Relaxed structures from a DFT study of the Pt vacancy on Al/Pt-terminated fluorite PtAl2(110)

They can include metastable forms and reference structures, such as a clean host or a free molecule. Learned potentials proposed many of the starting structures, and made any amorphous part.

A slab (40 Al and 19 Pt atoms), relaxed in r2SCAN with the first 24 atoms held:
59
Lattice="8.3517 -5.9055 0 8.3517 5.9055 0 0 0 23" pbc="T T F"
Al 6.264 -4.429 6.5
Al 2.088 -1.476 6.5
Al 6.264 -1.476 6.5
Al 10.44 -1.476 6.5
Pt 0 0 6.5
Pt 4.176 0 6.5
Pt 8.352 0 6.5
Pt 12.528 0 6.5
Al 2.088 1.476 6.5
Al 6.264 1.476 6.5
Al 10.44 1.476 6.5
Al 6.264 4.429 6.5
Al 8.352 -4.429 8.588
Pt 6.264 -2.953 8.588
Pt 10.44 -2.953 8.588
Al 4.176 -1.476 8.588
Al 8.352 -1.476 8.588
Al 12.528 -1.476 8.588
Al 4.176 1.476 8.588
Al 8.352 1.476 8.588
Al 12.528 1.476 8.588
Pt 6.264 2.953 8.588
Pt 10.44 2.953 8.588
Al 8.352 4.429 8.588
Al 14.597 1.468 10.65
Al 10.44 -4.421 10.69
Al 2.107 -1.468 10.65
Al 6.264 -1.48 10.666
Al 10.425 -1.517 10.711
Pt 0 0 10.652
Pt 4.194 0.031 10.653
Pt 8.351 0 10.667
Pt 12.509 -0.031 10.652
Al 6.278 1.517 10.711
Al 10.44 1.48 10.666
Al 6.263 4.421 10.689
Al 4.216 -1.46 12.693
Al 8.33 -1.486 12.743
Al 12.479 -1.495 12.743
Al 4.223 1.495 12.744
Al 8.373 1.486 12.743
Al 12.488 1.46 12.692
Al 8.266 -4.496 12.761
Pt 6.262 -2.983 12.762
Pt 10.442 2.982 12.762
Al 8.436 4.492 12.757
Pt 10.398 -3.025 12.861
Pt 6.305 3.025 12.861
Al 14.697 -1.035 14.502
Al 2.011 1.043 14.51
Al 10.437 -1.331 14.686
Pt 8.351 0 14.749
Al 6.266 1.332 14.686
Al 6.281 -1.446 14.817
Pt 4.194 -0.058 14.762
Pt 12.509 0.058 14.761
Al 10.423 1.445 14.817
Al 6.002 -4.236 14.891
Al 10.699 4.239 14.888

A slab (40 Al and 19 Pt atoms), relaxed in r2SCAN with the first 24 atoms held:
59
Lattice="8.3517 -5.9055 0 8.3517 5.9055 0 0 0 23" pbc="T T F"
Al 6.264 -4.429 6.5
Al 2.088 -1.476 6.5
Al 6.264 -1.476 6.5
Al 10.44 -1.476 6.5
Pt 0 0 6.5
Pt 4.176 0 6.5
Pt 8.352 0 6.5
Pt 12.528 0 6.5
Al 2.088 1.476 6.5
Al 6.264 1.476 6.5
Al 10.44 1.476 6.5
Al 6.264 4.429 6.5
Al 8.352 -4.429 8.588
Pt 6.264 -2.953 8.588
Pt 10.44 -2.953 8.588
Al 4.176 -1.476 8.588
Al 8.352 -1.476 8.588
Al 12.528 -1.476 8.588
Al 4.176 1.476 8.588
Al 8.352 1.476 8.588
Al 12.528 1.476 8.588
Pt 6.264 2.953 8.588
Pt 10.44 2.953 8.588
Al 8.352 4.429 8.588
Pt 8.351 5.9 10.648
Al 2.113 -1.477 10.673
Al 6.275 -1.497 10.685
Al 10.428 -1.497 10.685
Al 14.59 -1.477 10.672
Pt 4.198 -0.001 10.653
Pt 8.352 0.011 10.67
Pt 12.505 -0.001 10.653
Al 2.089 1.473 10.665
Al 6.269 1.506 10.696
Al 10.434 1.506 10.696
Al 14.614 1.473 10.665
Al 4.239 -1.485 12.731
Al 8.351 -1.498 12.738
Al 12.465 -1.486 12.73
Al 4.207 1.466 12.713
Al 8.352 1.478 12.749
Al 12.496 1.467 12.713
Al 8.351 4.424 12.665
Al 8.351 -4.552 12.831
Pt 6.298 -3.018 12.792
Pt 10.405 -3.018 12.792
Pt 6.271 3 12.834
Pt 10.432 3.001 12.835
Al 2.004 -1.077 14.505
Al 14.699 -1.079 14.506
Pt 8.352 -0.033 14.747
Al 6.269 1.341 14.697
Al 10.434 1.341 14.698
Al 6.268 -1.443 14.807
Al 10.435 -1.443 14.807
Pt 4.193 0.001 14.772
Pt 12.511 0 14.772
Al 2.37 1.641 14.906
Al 14.334 1.64 14.905

A slab (40 Al and 19 Pt atoms), relaxed in r2SCAN with the first 24 atoms held:
59
Lattice="8.3517 -5.9055 0 8.3517 5.9055 0 0 0 23" pbc="T T F"
Al 6.264 -4.429 6.5
Al 2.088 -1.476 6.5
Al 6.264 -1.476 6.5
Al 10.44 -1.476 6.5
Pt 0 0 6.5
Pt 4.176 0 6.5
Pt 8.352 0 6.5
Pt 12.528 0 6.5
Al 2.088 1.476 6.5
Al 6.264 1.476 6.5
Al 10.44 1.476 6.5
Al 6.264 4.429 6.5
Al 8.352 -4.429 8.588
Pt 6.264 -2.953 8.588
Pt 10.44 -2.953 8.588
Al 4.176 -1.476 8.588
Al 8.352 -1.476 8.588
Al 12.528 -1.476 8.588
Al 4.176 1.476 8.588
Al 8.352 1.476 8.588
Al 12.528 1.476 8.588
Pt 6.264 2.953 8.588
Pt 10.44 2.953 8.588
Al 8.352 4.429 8.588
Al 6.285 -1.477 10.64
Al 10.441 -1.434 10.611
Pt 8.352 0.05 10.643
Al 2.075 1.457 10.612
Al 6.294 -4.442 10.667
Pt 4.167 -0.007 10.674
Pt 12.55 0.005 10.652
Al 6.235 1.48 10.691
Al 10.46 1.516 10.72
Al 6.265 4.375 10.719
Al 10.439 4.407 10.699
Pt 8.346 5.868 10.699
Pt 10.443 -2.897 12.6
Pt 6.329 -2.984 12.743
Al 4.325 -1.508 12.7
Al 8.384 -1.468 12.651
Al 12.526 -1.516 12.696
Al 12.551 1.463 12.733
Al 8.395 1.485 12.756
Al 8.278 4.371 12.791
Al 8.411 -4.509 12.854
Al 3.973 1.331 12.896
Pt 6.192 2.818 12.87
Pt 10.48 3.012 12.874
Al 2.305 -0.954 14.383
Al 6.166 0.893 14.451
Al 10.449 1.241 14.63
Pt 10.251 -4.542 14.698
Al 14.594 -1.441 14.741
Pt 8.386 -0.13 14.746
Pt 12.505 -0.102 14.719
Al 10.437 -1.633 14.787
Al 14.478 1.43 14.808
Al 6.625 -1.813 14.948
Al 8.331 -5.857 15.309

A slab (40 Al and 19 Pt atoms), relaxed in r2SCAN with the first 24 atoms held:
59
Lattice="8.3517 -5.9055 0 8.3517 5.9055 0 0 0 23" pbc="T T F"
Al 6.264 -4.429 6.5
Al 2.088 -1.476 6.5
Al 6.264 -1.476 6.5
Al 10.44 -1.476 6.5
Pt 0 0 6.5
Pt 4.176 0 6.5
Pt 8.352 0 6.5
Pt 12.528 0 6.5
Al 2.088 1.476 6.5
Al 6.264 1.476 6.5
Al 10.44 1.476 6.5
Al 6.264 4.429 6.5
Al 8.352 -4.429 8.588
Pt 6.264 -2.953 8.588
Pt 10.44 -2.953 8.588
Al 4.176 -1.476 8.588
Al 8.352 -1.476 8.588
Al 12.528 -1.476 8.588
Al 4.176 1.476 8.588
Al 8.352 1.476 8.588
Al 12.528 1.476 8.588
Pt 6.264 2.953 8.588
Pt 10.44 2.953 8.588
Al 8.352 4.429 8.588
Al 10.439 -1.435 10.61
Al 2.088 1.467 10.614
Al 6.299 -4.426 10.683
Al 6.254 -1.498 10.686
Pt 4.162 -0.015 10.684
Pt 8.329 0.019 10.652
Pt 12.55 0.019 10.652
Al 6.229 1.48 10.684
Al 10.44 1.48 10.691
Al 6.274 4.407 10.687
Al 10.44 4.403 10.7
Pt 8.366 5.89 10.684
Pt 10.439 -2.882 12.604
Al 4.168 -1.557 12.717
Al 8.346 -1.491 12.693
Al 12.533 -1.491 12.694
Al 8.361 4.35 12.719
Al 8.459 -4.478 12.828
Pt 6.302 -3.003 12.796
Al 4.068 1.428 12.827
Al 8.332 1.444 12.758
Al 12.548 1.444 12.758
Pt 6.226 2.902 12.798
Pt 10.44 2.884 12.783
Al 10.439 1.145 14.6
Pt 8.295 -0.123 14.74
Pt 12.585 -0.121 14.741
Al 6.207 1.286 14.698
Al 14.671 1.293 14.703
Al 10.44 -1.649 14.797
Al 6.169 -1.492 14.789
Pt 2.089 1.447 14.768
Al 6.359 4.42 14.785
Al 0.375 -0.172 15.065
Al 3.8 -0.177 15.062

A slab (40 Al and 19 Pt atoms), relaxed in r2SCAN with the first 24 atoms held:
59
Lattice="8.3517 -5.9055 0 8.3517 5.9055 0 0 0 23" pbc="T T F"
Al 6.264 -4.429 6.5
Al 2.088 -1.476 6.5
Al 6.264 -1.476 6.5
Al 10.44 -1.476 6.5
Pt 0 0 6.5
Pt 4.176 0 6.5
Pt 8.352 0 6.5
Pt 12.528 0 6.5
Al 2.088 1.476 6.5
Al 6.264 1.476 6.5
Al 10.44 1.476 6.5
Al 6.264 4.429 6.5
Al 8.352 -4.429 8.588
Pt 6.264 -2.953 8.588
Pt 10.44 -2.953 8.588
Al 4.176 -1.476 8.588
Al 8.352 -1.476 8.588
Al 12.528 -1.476 8.588
Al 4.176 1.476 8.588
Al 8.352 1.476 8.588
Al 12.528 1.476 8.588
Pt 6.264 2.953 8.588
Pt 10.44 2.953 8.588
Al 8.352 4.429 8.588
Al 2.09 -1.467 10.633
Pt 8.362 -0.013 10.64
Al 10.457 1.458 10.64
Pt 8.342 -5.899 10.7
Al 6.268 -4.397 10.69
Al 10.405 -4.419 10.683
Al 6.241 -1.463 10.659
Al 10.45 -1.504 10.705
Pt 4.169 0.012 10.665
Pt 12.553 -0.02 10.652
Al 6.301 1.482 10.662
Al 6.292 4.407 10.703
Al 4.227 1.603 12.566
Al 8.364 -1.459 12.717
Al 12.522 -1.455 12.743
Al 8.412 1.494 12.695
Al 12.545 1.501 12.694
Pt 10.491 2.924 12.655
Al 8.248 -4.384 12.792
Pt 10.432 -2.988 12.847
Pt 6.181 -2.832 12.785
Pt 6.315 2.958 12.826
Al 8.432 4.489 12.851
Al 4.079 -1.265 12.979
Al 2.38 1.021 14.4
Al 6.124 1.095 14.476
Al 10.435 -1.264 14.65
Pt 1.918 -1.276 14.684
Al 14.557 -1.292 14.665
Pt 12.515 0.104 14.724
Pt 8.351 0.051 14.75
Al 10.426 1.559 14.76
Al 6.213 -4.342 14.862
Al 6.51 -1.583 14.914
Al 8.364 -5.824 15.285

A slab (40 Al and 19 Pt atoms), relaxed in r2SCAN with the first 24 atoms held:
59
Lattice="8.3517 -5.9055 0 8.3517 5.9055 0 0 0 23" pbc="T T F"
Al 6.264 -4.429 6.5
Al 2.088 -1.476 6.5
Al 6.264 -1.476 6.5
Al 10.44 -1.476 6.5
Pt 0 0 6.5
Pt 4.176 0 6.5
Pt 8.352 0 6.5
Pt 12.528 0 6.5
Al 2.088 1.476 6.5
Al 6.264 1.476 6.5
Al 10.44 1.476 6.5
Al 6.264 4.429 6.5
Al 8.352 -4.429 8.588
Pt 6.264 -2.953 8.588
Pt 10.44 -2.953 8.588
Al 4.176 -1.476 8.588
Al 8.352 -1.476 8.588
Al 12.528 -1.476 8.588
Al 4.176 1.476 8.588
Al 8.352 1.476 8.588
Al 12.528 1.476 8.588
Pt 6.264 2.953 8.588
Pt 10.44 2.953 8.588
Al 8.352 4.429 8.588
Al 6.27 -4.416 10.684
Al 10.438 -4.427 10.661
Al 2.086 -1.472 10.675
Al 6.268 -1.492 10.693
Al 10.442 -1.489 10.674
Pt 4.177 -0.019 10.657
Pt 8.361 0.006 10.664
Pt 12.526 0.014 10.661
Pt 16.696 0 10.652
Al 6.259 1.472 10.664
Al 10.442 1.496 10.691
Al 6.26 4.419 10.679
Al 8.376 -1.474 12.736
Al 12.522 -1.484 12.714
Al 4.17 1.441 12.72
Al 8.34 1.475 12.749
Al 12.537 1.486 12.742
Al 8.355 4.397 12.723
Al 8.38 -4.486 12.774
Pt 6.289 -2.964 12.811
Pt 10.437 -2.975 12.777
Al 4.143 -1.485 12.764
Pt 6.237 2.922 12.767
Pt 10.433 2.948 12.76
Al 10.465 1.313 14.637
Al 6.285 -1.382 14.712
Pt 12.566 -0.053 14.735
Al 14.664 1.302 14.677
Al 10.442 -1.438 14.767
Pt 4.211 0.035 14.752
Pt 8.349 -0.005 14.768
Al 6.239 1.397 14.772
Al 2.181 1.466 14.796
Al 6.28 4.402 14.795
Al 8.559 5.719 15.066

A slab (60 Al and 30 Pt atoms), relaxed in r2SCAN with the first 36 atoms held:
90
Lattice="12.5275 0 0 0 11.8111 0 0 0 23" pbc="T T F"
Pt 0 0 6.5
Pt 4.176 0 6.5
Pt 8.352 0 6.5
Al 2.088 1.476 6.5
Al 6.264 1.476 6.5
Al 10.44 1.476 6.5
Al 2.088 4.429 6.5
Al 6.264 4.429 6.5
Al 10.44 4.429 6.5
Pt 0 5.906 6.5
Pt 4.176 5.906 6.5
Pt 8.352 5.906 6.5
Al 2.088 7.382 6.5
Al 6.264 7.382 6.5
Al 10.44 7.382 6.5
Al 2.088 10.335 6.5
Al 6.264 10.335 6.5
Al 10.44 10.335 6.5
Al 0 1.476 8.588
Al 4.176 1.476 8.588
Al 8.352 1.476 8.588
Pt 2.088 2.953 8.588
Pt 6.264 2.953 8.588
Pt 10.44 2.953 8.588
Al 0 4.429 8.588
Al 4.176 4.429 8.588
Al 8.352 4.429 8.588
Al 0 7.382 8.588
Al 4.176 7.382 8.588
Al 8.352 7.382 8.588
Pt 2.088 8.858 8.588
Pt 6.264 8.858 8.588
Pt 10.44 8.858 8.588
Al 0 10.335 8.588
Al 4.176 10.335 8.588
Al 8.352 10.335 8.588
Pt 0 0 10.653
Pt 4.176 0 10.653
Pt 8.352 0 10.653
Al 2.088 1.477 10.677
Al 6.264 1.477 10.677
Al 10.44 1.477 10.677
Al 2.088 4.429 10.677
Al 6.264 4.429 10.677
Al 10.44 4.429 10.677
Pt 0 5.906 10.653
Pt 4.176 5.906 10.653
Pt 8.352 5.906 10.653
Al 2.088 7.382 10.677
Al 6.264 7.382 10.677
Al 10.44 7.382 10.677
Al 2.088 10.334 10.677
Al 6.264 10.334 10.677
Al 10.44 10.334 10.677
Al 0 1.466 12.727
Al 4.176 1.466 12.727
Al 8.352 1.466 12.727
Al 0 4.44 12.727
Al 4.176 4.44 12.727
Al 8.352 4.44 12.727
Al 0 7.371 12.727
Al 4.176 7.371 12.727
Al 8.352 7.371 12.727
Al 0 10.345 12.727
Al 4.176 10.345 12.727
Al 8.352 10.345 12.727
Pt 2.088 2.953 12.8
Pt 6.264 2.953 12.8
Pt 10.44 2.953 12.8
Pt 2.088 8.858 12.8
Pt 6.264 8.858 12.8
Pt 10.44 8.858 12.8
Al 2.088 1.38 14.732
Al 6.264 1.38 14.732
Al 10.44 1.38 14.732
Al 2.088 4.525 14.732
Al 6.264 4.525 14.732
Al 10.44 4.525 14.732
Al 2.088 7.286 14.732
Al 6.264 7.286 14.732
Al 10.44 7.286 14.732
Al 2.088 10.431 14.732
Al 6.264 10.431 14.732
Al 10.44 10.431 14.732
Pt 0 0 14.764
Pt 4.176 0 14.764
Pt 8.352 0 14.764
Pt 0 5.906 14.764
Pt 4.176 5.906 14.764
Pt 8.352 5.906 14.764

A slab (60 Al and 29 Pt atoms), relaxed in r2SCAN with the first 36 atoms held:
89
Lattice="12.5275 0 0 0 11.8111 0 0 0 23" pbc="T T F"
Pt 0 0 6.5
Pt 4.176 0 6.5
Pt 8.352 0 6.5
Al 2.088 1.476 6.5
Al 6.264 1.476 6.5
Al 10.44 1.476 6.5
Al 2.088 4.429 6.5
Al 6.264 4.429 6.5
Al 10.44 4.429 6.5
Pt 0 5.906 6.5
Pt 4.176 5.906 6.5
Pt 8.352 5.906 6.5
Al 2.088 7.382 6.5
Al 6.264 7.382 6.5
Al 10.44 7.382 6.5
Al 2.088 10.335 6.5
Al 6.264 10.335 6.5
Al 10.44 10.335 6.5
Al 0 1.476 8.588
Al 4.176 1.476 8.588
Al 8.352 1.476 8.588
Pt 2.088 2.953 8.588
Pt 6.264 2.953 8.588
Pt 10.44 2.953 8.588
Al 0 4.429 8.588
Al 4.176 4.429 8.588
Al 8.352 4.429 8.588
Al 0 7.382 8.588
Al 4.176 7.382 8.588
Al 8.352 7.382 8.588
Pt 2.088 8.858 8.588
Pt 6.264 8.858 8.588
Pt 10.44 8.858 8.588
Al 0 10.335 8.588
Al 4.176 10.335 8.588
Al 8.352 10.335 8.588
Pt 0 11.806 10.642
Pt 4.18 11.803 10.641
Pt 8.347 11.803 10.641
Al 2.082 1.468 10.655
Al 6.263 1.471 10.659
Al 10.445 1.468 10.655
Al 2.081 4.426 10.678
Al 6.264 4.439 10.67
Al 10.446 4.426 10.678
Pt 0 5.92 10.667
Pt 4.166 5.914 10.658
Pt 8.361 5.914 10.658
Al 2.088 7.401 10.706
Al 6.264 7.385 10.692
Al 10.44 7.402 10.706
Al 2.105 10.333 10.671
Al 6.263 10.325 10.686
Al 10.422 10.333 10.671
Al 0 10.298 12.629
Al 4.189 1.458 12.692
Al 8.338 1.458 12.692
Al 0 4.412 12.722
Al 4.134 4.415 12.712
Al 8.392 4.415 12.712
Al -0.001 7.381 12.743
Al 4.16 7.38 12.738
Al 8.367 7.381 12.738
Al 4.197 10.343 12.725
Al 8.33 10.343 12.725
Al -0.001 1.336 12.838
Pt 2.05 2.895 12.777
Pt 10.476 2.896 12.777
Pt 6.263 2.952 12.772
Pt 6.263 8.849 12.825
Pt 2.083 8.902 12.849
Pt 10.444 8.903 12.85
Al 1.957 10.794 14.463
Al 10.57 10.798 14.46
Al 6.263 4.476 14.731
Pt -0.001 5.853 14.748
Pt 4.169 5.852 14.745
Pt 8.357 5.853 14.746
Al 2.086 7.2 14.66
Al 6.263 7.228 14.7
Al 10.44 7.2 14.661
Al 6.263 10.5 14.691
Pt 4.165 0.048 14.76
Pt 8.36 0.049 14.76
Al 6.263 1.412 14.757
Al 2.077 4.437 14.82
Al 10.449 4.437 14.82
Al 2.319 1.656 14.906
Al 10.205 1.658 14.907

A slab (60 Al and 29 Pt atoms), relaxed in r2SCAN with the first 36 atoms held:
89
Lattice="12.5275 0 0 0 11.8111 0 0 0 23" pbc="T T F"
Pt 0 0 6.5
Pt 4.176 0 6.5
Pt 8.352 0 6.5
Al 2.088 1.476 6.5
Al 6.264 1.476 6.5
Al 10.44 1.476 6.5
Al 2.088 4.429 6.5
Al 6.264 4.429 6.5
Al 10.44 4.429 6.5
Pt 0 5.906 6.5
Pt 4.176 5.906 6.5
Pt 8.352 5.906 6.5
Al 2.088 7.382 6.5
Al 6.264 7.382 6.5
Al 10.44 7.382 6.5
Al 2.088 10.335 6.5
Al 6.264 10.335 6.5
Al 10.44 10.335 6.5
Al 0 1.476 8.588
Al 4.176 1.476 8.588
Al 8.352 1.476 8.588
Pt 2.088 2.953 8.588
Pt 6.264 2.953 8.588
Pt 10.44 2.953 8.588
Al 0 4.429 8.588
Al 4.176 4.429 8.588
Al 8.352 4.429 8.588
Al 0 7.382 8.588
Al 4.176 7.382 8.588
Al 8.352 7.382 8.588
Pt 2.088 8.858 8.588
Pt 6.264 8.858 8.588
Pt 10.44 8.858 8.588
Al 0 10.335 8.588
Al 4.176 10.335 8.588
Al 8.352 10.335 8.588
Pt 4.177 0.002 10.639
Al 2.096 1.484 10.644
Al 10.429 10.356 10.62
Pt 0.029 11.798 10.615
Pt 8.356 0.012 10.65
Al 6.258 1.484 10.665
Al 10.464 1.465 10.666
Al 2.078 4.449 10.655
Al 6.268 4.443 10.668
Al 10.428 4.366 10.724
Pt 4.166 5.923 10.651
Pt 8.387 5.887 10.685
Pt 12.48 5.916 10.666
Al 2.058 7.389 10.701
Al 6.278 7.376 10.678
Al 10.427 7.433 10.738
Al 2.12 10.319 10.672
Al 6.25 10.34 10.663
Al 12.505 4.388 12.61
Al 0.005 10.245 12.609
Al 4.157 1.486 12.697
Al 8.296 1.516 12.699
Al 4.152 4.447 12.716
Al 8.409 4.364 12.738
Al 4.148 7.389 12.735
Al 8.357 7.409 12.736
Al 4.17 10.348 12.715
Al 8.251 10.306 12.687
Al 0.224 1.221 12.839
Pt 2.084 2.949 12.755
Pt 6.249 2.971 12.775
Al 12.49 7.372 12.777
Pt 2.067 8.871 12.849
Pt 6.228 8.863 12.79
Pt 10.407 8.997 12.82
Pt 10.577 2.626 12.991
Al 10.467 11.72 13.53
Al 1.942 10.822 14.381
Al 2.02 7.159 14.643
Al 10.467 7.21 14.614
Pt 8.237 0.01 14.662
Al 6.194 1.427 14.731
Al 6.261 4.515 14.73
Al 10.292 4.45 14.745
Pt 12.502 5.674 14.744
Pt 8.335 5.905 14.724
Al 6.258 7.3 14.728
Al 6.168 10.466 14.708
Pt 4.121 0.079 14.752
Pt 4.18 5.901 14.757
Al 2.195 4.44 14.857
Al 2.166 1.606 14.992
Al 12.454 2.975 14.978

A slab (60 Al and 29 Pt atoms), relaxed in r2SCAN with the first 36 atoms held:
89
Lattice="12.5275 0 0 0 11.8111 0 0 0 23" pbc="T T F"
Pt 0 0 6.5
Pt 4.176 0 6.5
Pt 8.352 0 6.5
Al 2.088 1.476 6.5
Al 6.264 1.476 6.5
Al 10.44 1.476 6.5
Al 2.088 4.429 6.5
Al 6.264 4.429 6.5
Al 10.44 4.429 6.5
Pt 0 5.906 6.5
Pt 4.176 5.906 6.5
Pt 8.352 5.906 6.5
Al 2.088 7.382 6.5
Al 6.264 7.382 6.5
Al 10.44 7.382 6.5
Al 2.088 10.335 6.5
Al 6.264 10.335 6.5
Al 10.44 10.335 6.5
Al 0 1.476 8.588
Al 4.176 1.476 8.588
Al 8.352 1.476 8.588
Pt 2.088 2.953 8.588
Pt 6.264 2.953 8.588
Pt 10.44 2.953 8.588
Al 0 4.429 8.588
Al 4.176 4.429 8.588
Al 8.352 4.429 8.588
Al 0 7.382 8.588
Al 4.176 7.382 8.588
Al 8.352 7.382 8.588
Pt 2.088 8.858 8.588
Pt 6.264 8.858 8.588
Pt 10.44 8.858 8.588
Al 0 10.335 8.588
Al 4.176 10.335 8.588
Al 8.352 10.335 8.588
Al 2.092 1.462 10.616
Al 6.247 1.451 10.646
Al 2.096 4.475 10.622
Pt 12.521 5.932 10.648
Pt 8.359 11.793 10.642
Al 10.451 1.458 10.658
Al 6.258 4.413 10.673
Al 10.436 4.432 10.662
Pt 4.193 5.937 10.65
Pt 8.34 5.896 10.661
Al 2.089 7.409 10.719
Al 6.279 7.397 10.706
Al 10.423 7.388 10.696
Al 2.061 10.325 10.683
Al 6.286 10.327 10.67
Al 10.451 10.316 10.703
Pt 0.005 11.809 10.686
Pt 4.167 11.808 10.661
Pt 2.132 2.993 12.611
Al 4.194 10.215 12.566
Al 8.353 1.445 12.681
Al 0.031 4.404 12.667
Al 4.189 4.414 12.675
Al 8.306 4.366 12.702
Al 8.347 7.345 12.749
Al 0.014 7.372 12.748
Al 8.372 10.313 12.725
Al 0.071 1.418 12.847
Pt 6.189 2.855 12.761
Pt 10.465 2.921 12.751
Al 4.162 7.361 12.75
Pt 10.438 8.825 12.841
Al 12.495 10.339 12.787
Pt 2.081 8.893 12.873
Pt 6.272 8.86 12.85
Al 4.09 1.251 12.999
Al 6.079 10.83 14.387
Al 2.345 10.856 14.383
Al 2.082 7.119 14.623
Al 6.242 7.119 14.631
Pt 8.324 0.024 14.738
Pt 1.953 1.374 14.704
Pt 0.017 5.768 14.731
Pt 4.15 5.77 14.734
Pt 8.345 5.792 14.738
Al 10.454 7.152 14.682
Al 10.425 10.468 14.711
Al 10.337 1.471 14.785
Al 2.087 4.24 14.805
Al 6.252 4.375 14.846
Al 10.435 4.405 14.767
Al 6.504 1.662 14.925
Al 0.02 0.077 15.307

A slab (60 Al and 29 Pt atoms), relaxed in r2SCAN with the first 36 atoms held:
89
Lattice="12.5275 0 0 0 11.8111 0 0 0 23" pbc="T T F"
Pt 0 0 6.5
Pt 4.176 0 6.5
Pt 8.352 0 6.5
Al 2.088 1.476 6.5
Al 6.264 1.476 6.5
Al 10.44 1.476 6.5
Al 2.088 4.429 6.5
Al 6.264 4.429 6.5
Al 10.44 4.429 6.5
Pt 0 5.906 6.5
Pt 4.176 5.906 6.5
Pt 8.352 5.906 6.5
Al 2.088 7.382 6.5
Al 6.264 7.382 6.5
Al 10.44 7.382 6.5
Al 2.088 10.335 6.5
Al 6.264 10.335 6.5
Al 10.44 10.335 6.5
Al 0 1.476 8.588
Al 4.176 1.476 8.588
Al 8.352 1.476 8.588
Pt 2.088 2.953 8.588
Pt 6.264 2.953 8.588
Pt 10.44 2.953 8.588
Al 0 4.429 8.588
Al 4.176 4.429 8.588
Al 8.352 4.429 8.588
Al 0 7.382 8.588
Al 4.176 7.382 8.588
Al 8.352 7.382 8.588
Pt 2.088 8.858 8.588
Pt 6.264 8.858 8.588
Pt 10.44 8.858 8.588
Al 0 10.335 8.588
Al 4.176 10.335 8.588
Al 8.352 10.335 8.588
Al 2.088 1.459 10.606
Al 2.088 4.483 10.604
Pt 4.189 5.933 10.648
Pt 12.514 5.933 10.648
Al 6.254 1.453 10.663
Al 10.449 1.453 10.663
Al 6.268 4.424 10.666
Al 10.435 4.424 10.666
Pt 8.352 5.902 10.656
Al 2.088 7.385 10.687
Al 6.281 7.394 10.695
Al 10.423 7.394 10.695
Al 2.088 10.325 10.689
Al 6.256 10.318 10.705
Al 10.448 10.318 10.705
Pt 0.012 11.801 10.677
Pt 4.164 11.801 10.677
Pt 8.352 11.788 10.657
Pt 2.088 3.019 12.582
Al 8.352 1.454 12.706
Al 4.178 4.419 12.678
Al 8.352 4.396 12.71
Al 12.525 4.419 12.678
Al 0.036 10.295 12.741
Al 4.139 10.295 12.74
Al 8.352 10.322 12.742
Al 0.088 1.439 12.812
Al 4.088 1.439 12.812
Pt 6.243 2.917 12.76
Pt 10.46 2.917 12.76
Al 8.352 7.342 12.752
Al 4.19 7.356 12.751
Al 12.514 7.356 12.751
Pt 2.088 8.802 12.765
Pt 6.269 8.835 12.84
Pt 10.434 8.835 12.84
Al 2.088 7.089 14.585
Pt 8.351 0.004 14.741
Al 6.258 1.389 14.727
Al 10.444 1.39 14.728
Pt 0.011 5.769 14.748
Pt 4.164 5.769 14.748
Al 6.253 7.171 14.707
Al 10.45 7.171 14.707
Al 6.215 10.458 14.72
Al 10.488 10.459 14.719
Pt 2.088 1.475 14.762
Al 2.088 4.198 14.812
Al 6.276 4.408 14.773
Al 10.427 4.408 14.773
Pt 8.352 5.819 14.761
Al 0.315 11.739 15.09
Al 3.86 11.739 15.089

A slab (60 Al and 29 Pt atoms), relaxed in r2SCAN with the first 36 atoms held:
89
Lattice="12.5275 0 0 0 11.8111 0 0 0 23" pbc="T T F"
Pt 0 0 6.5
Pt 4.176 0 6.5
Pt 8.352 0 6.5
Al 2.088 1.476 6.5
Al 6.264 1.476 6.5
Al 10.44 1.476 6.5
Al 2.088 4.429 6.5
Al 6.264 4.429 6.5
Al 10.44 4.429 6.5
Pt 0 5.906 6.5
Pt 4.176 5.906 6.5
Pt 8.352 5.906 6.5
Al 2.088 7.382 6.5
Al 6.264 7.382 6.5
Al 10.44 7.382 6.5
Al 2.088 10.335 6.5
Al 6.264 10.335 6.5
Al 10.44 10.335 6.5
Al 0 1.476 8.588
Al 4.176 1.476 8.588
Al 8.352 1.476 8.588
Pt 2.088 2.953 8.588
Pt 6.264 2.953 8.588
Pt 10.44 2.953 8.588
Al 0 4.429 8.588
Al 4.176 4.429 8.588
Al 8.352 4.429 8.588
Al 0 7.382 8.588
Al 4.176 7.382 8.588
Al 8.352 7.382 8.588
Pt 2.088 8.858 8.588
Pt 6.264 8.858 8.588
Pt 10.44 8.858 8.588
Al 0 10.335 8.588
Al 4.176 10.335 8.588
Al 8.352 10.335 8.588
Al 2.098 1.482 10.61
Al 10.432 1.47 10.644
Al 2.084 10.313 10.623
Pt 0.003 11.808 10.648
Pt 8.357 11.798 10.634
Al 6.256 1.463 10.659
Al 2.101 4.419 10.712
Al 6.266 4.426 10.677
Al 10.425 4.456 10.651
Pt 0.012 5.901 10.66
Pt 4.183 5.903 10.664
Pt 8.328 5.929 10.659
Al 2.095 7.374 10.686
Al 6.252 7.413 10.718
Al 10.438 7.377 10.681
Al 6.267 10.337 10.686
Al 10.434 10.321 10.675
Pt 4.164 11.808 10.671
Al 8.388 1.467 12.68
Al 12.484 1.561 12.66
Pt 10.429 2.985 12.737
Al 0.023 4.433 12.722
Al 4.187 4.404 12.72
Al 8.324 4.433 12.711
Al 0.034 7.362 12.738
Al 4.158 7.379 12.735
Al 8.332 7.383 12.741
Al 4.18 10.32 12.741
Al 8.393 10.347 12.732
Al 12.479 10.285 12.684
Pt 2.115 2.899 12.768
Pt 6.252 2.909 12.78
Pt 10.433 8.825 12.812
Pt 2.095 8.89 12.764
Pt 2.067 0.016 12.937
Al 4.234 1.409 12.869
Pt 6.255 8.919 12.877
Al 6.268 10.824 14.474
Al 2.101 4.538 14.638
Al 10.572 10.548 14.621
Pt 8.49 0.08 14.746
Pt 4.178 5.876 14.741
Al 6.261 7.214 14.679
Al 10.444 7.222 14.699
Al 10.53 1.52 14.81
Al 6.266 4.445 14.824
Al 10.441 4.462 14.766
Pt 0.017 5.88 14.76
Pt 8.35 5.858 14.756
Al 2.106 7.328 14.805
Al 6.613 1.663 14.904
Al 0.322 0.237 14.959
Al 1.838 10.047 14.964
